Relaxed structures: P21/m ZrSe3(001) on P42/mnm CoF2(100)

3 cells of ZrSe3(001) on 4 of CoF2(100), with [1-10] along [001]; the film is strained by +0.1% and −3.8% in the plane and +1.7% along its normal. The learned potential PET-MAD placed the film on the substrate, for up to three pairs of terminations. DFT then relaxed up to 6 Å on each side of the interface, with the rest of the substrate held and the rest of the film rigid, and the same atoms of each slab alone.

The interface (32 Co, 64 F, 54 Se and 18 Zr atoms), relaxed in r2SCAN+rVV10:
168
Lattice="6.3578 0 0 0 9.2633 0 0 0 60.48" pbc="T T F"
F 3.176 1.695 6.954
F 6.355 1.695 6.954
F 3.176 6.327 6.954
F 6.355 6.327 6.954
Co 1.587 2.273 7.91
Co 4.766 2.273 7.91
Co 1.587 6.904 7.91
Co 4.766 6.904 7.91
F 0 3.332 8.786
F 3.179 3.332 8.786
F 0 7.963 8.786
F 3.179 7.963 8.786
F 1.589 0.962 9.406
F 4.768 0.962 9.406
F 1.589 5.594 9.406
F 4.768 5.594 9.406
Co -0.001 0.003 10.287
Co 3.178 0.003 10.287
Co -0.001 4.634 10.287
Co 3.178 4.634 10.287
F 1.588 3.704 11.186
F 4.767 3.704 11.186
F 1.588 8.336 11.186
F 4.767 8.336 11.186
F 0 1.393 11.722
F 3.179 1.393 11.722
F 0 6.025 11.722
F 3.179 6.025 11.722
Co 1.589 2.316 12.628
Co 4.768 2.316 12.628
Co 1.589 6.947 12.628
Co 4.768 6.947 12.628
F 0 3.226 13.538
F 3.179 3.226 13.538
F 0 7.858 13.538
F 3.179 7.858 13.538
F 1.589 0.91 14.033
F 4.768 0.91 14.033
F 1.589 5.542 14.033
F 4.768 5.542 14.033
Co 0 0 14.943
Co 3.179 0 14.943
Co 0 4.632 14.943
Co 3.179 4.632 14.943
F 1.589 3.721 15.854
F 4.768 3.721 15.854
F 1.589 8.353 15.854
F 4.768 8.353 15.854
F 0 1.405 16.349
F 3.179 1.405 16.349
F 0 6.037 16.349
F 3.179 6.037 16.349
Co 1.589 2.316 17.259
Co 4.768 2.316 17.259
Co 1.589 6.947 17.259
Co 4.768 6.947 17.259
F 0 3.226 18.169
F 3.179 3.226 18.169
F 0 7.858 18.169
F 3.179 7.858 18.169
F 1.589 0.91 18.665
F 4.768 0.91 18.665
F 1.589 5.542 18.665
F 4.768 5.542 18.665
Co 0 0 19.575
Co 3.179 0 19.575
Co 0 4.632 19.575
Co 3.179 4.632 19.575
F 1.589 3.709 20.473
F 4.768 3.714 20.478
F 1.589 8.34 20.473
F 4.767 8.342 20.48
F 3.187 1.392 21.018
F 6.345 1.391 21.019
F 3.185 6.019 21.026
F 6.347 6.018 21.027
Co 1.588 2.32 21.907
Co 4.764 2.336 21.924
Co 1.588 6.955 21.913
Co 4.764 6.966 21.93
F 0.01 3.288 22.774
F 3.161 3.293 22.776
F 0.009 7.913 22.79
F 3.164 7.917 22.797
F 1.592 1.017 23.413
F 4.769 1.029 23.431
F 1.578 5.649 23.418
F 4.763 5.659 23.439
Co 3.163 4.599 24.288
Co 6.347 4.588 24.283
Co 0.002 9.233 24.284
Co 3.185 9.238 24.3
F 4.751 3.846 25.128
F 4.775 8.518 25.172
F 1.575 4.019 25.267
F 1.59 8.675 25.27
Se 3.75 0.697 27.915
Se 1.778 1.966 27.989
Se 5.879 3.775 28.015
Se 3.916 5.06 27.987
Se 1.617 6.846 27.955
Se 6.027 8.152 28.043
Zr 3.835 2.864 29.613
Zr 5.959 5.953 29.636
Zr 1.729 9.033 29.609
Se 5.958 1.317 30.636
Se 1.722 4.407 30.641
Se 3.838 7.494 30.638
Se 2.782 1.316 31.611
Se 4.895 4.4 31.624
Se 0.669 7.5 31.622
Zr 0.661 2.862 32.634
Zr 2.78 5.949 32.634
Zr 4.9 9.037 32.634
Se 0.617 0.724 34.274
Se 4.958 1.906 34.301
Se 2.736 3.811 34.274
Se 0.72 4.994 34.301
Se 4.856 6.899 34.274
Se 2.839 8.082 34.301
Se 2.813 1.431 37.567
Se 0.799 2.619 37.595
Se 4.932 4.518 37.567
Se 2.918 5.707 37.595
Se 0.694 7.606 37.567
Se 5.037 8.795 37.595
Zr 0.75 0.475 39.235
Zr 2.869 3.562 39.235
Zr 4.988 6.65 39.235
Se 4.991 2.021 40.251
Se 0.753 5.109 40.251
Se 2.872 8.197 40.251
Se 1.815 2.018 41.237
Se 3.934 5.105 41.237
Se 6.053 8.193 41.237
Zr 3.934 0.477 42.254
Zr 6.054 3.565 42.254
Zr 1.815 6.652 42.254
Se 6.009 1.427 43.894
Se 3.993 2.609 43.921
Se 1.771 4.515 43.894
Se 6.112 5.697 43.921
Se 3.89 7.602 43.894
Se 1.873 8.785 43.921
Se 4.072 0.235 47.216
Se 1.848 2.134 47.188
Se 6.191 3.323 47.216
Se 3.967 5.222 47.188
Se 1.953 6.41 47.216
Se 6.086 8.309 47.188
Zr 6.142 1.178 48.856
Zr 1.904 4.266 48.856
Zr 4.023 7.353 48.856
Se 4.026 2.724 49.882
Se 6.145 5.811 49.882
Se 1.907 8.899 49.882
Se 0.846 2.722 50.844
Se 2.965 5.81 50.844
Se 5.084 8.898 50.844
Zr 2.964 1.18 51.884
Zr 5.083 4.268 51.884
Zr 0.845 7.355 51.884
Se 0.934 0.299 53.517
Se 4.995 2.069 53.52
Se 3.053 3.386 53.517
Se 0.756 5.156 53.52
Se 5.172 6.474 53.517
Se 2.875 8.244 53.52

The strained slab of P21/m ZrSe3(001) alone (54 Se and 18 Zr atoms), relaxed in r2SCAN+rVV10:
72
Lattice="6.3578 0 0 0 9.2633 0 0 0 40.32" pbc="T T F"
Se 3.756 0.675 7.393
Se 1.798 1.965 7.403
Se 5.876 3.763 7.393
Se 3.917 5.053 7.403
Se 1.637 6.851 7.393
Se 6.037 8.14 7.403
Zr 3.84 2.862 9.035
Zr 5.96 5.95 9.035
Zr 1.721 9.037 9.035
Se 5.958 1.317 10.056
Se 1.72 4.405 10.056
Se 3.839 7.493 10.056
Se 2.781 1.317 11.034
Se 4.9 4.405 11.034
Se 0.662 7.493 11.034
Zr 0.66 2.861 12.05
Zr 2.78 5.948 12.05
Zr 4.899 9.036 12.05
Se 0.616 0.723 13.69
Se 4.957 1.905 13.717
Se 2.735 3.81 13.69
Se 0.719 4.993 13.717
Se 4.855 6.898 13.69
Se 2.838 8.081 13.717
Se 2.812 1.43 16.984
Se 0.798 2.619 17.012
Se 4.931 4.518 16.984
Se 2.917 5.706 17.012
Se 0.693 7.605 16.984
Se 5.036 8.794 17.012
Zr 0.749 0.474 18.652
Zr 2.868 3.561 18.652
Zr 4.987 6.649 18.652
Se 4.99 2.02 19.668
Se 0.752 5.108 19.668
Se 2.871 8.196 19.668
Se 1.814 2.017 20.654
Se 3.933 5.104 20.654
Se 6.052 8.192 20.654
Zr 3.934 0.476 21.671
Zr 6.053 3.564 21.671
Zr 1.814 6.652 21.671
Se 6.009 1.426 23.311
Se 3.992 2.609 23.338
Se 1.77 4.514 23.311
Se 6.111 5.696 23.338
Se 3.889 7.601 23.311
Se 1.873 8.784 23.338
Se 4.071 0.234 26.633
Se 1.847 2.133 26.605
Se 6.19 3.322 26.633
Se 3.966 5.221 26.605
Se 1.952 6.41 26.633
Se 6.085 8.309 26.605
Zr 6.141 1.177 28.273
Zr 1.903 4.265 28.273
Zr 4.022 7.353 28.273
Se 4.025 2.723 29.299
Se 6.144 5.81 29.299
Se 1.906 8.898 29.299
Se 0.845 2.721 30.261
Se 2.964 5.809 30.261
Se 5.083 8.897 30.261
Zr 2.963 1.179 31.301
Zr 5.082 4.267 31.301
Zr 0.844 7.355 31.301
Se 0.933 0.298 32.933
Se 4.994 2.068 32.937
Se 3.052 3.385 32.933
Se 0.755 5.155 32.937
Se 5.171 6.473 32.933
Se 2.874 8.243 32.937
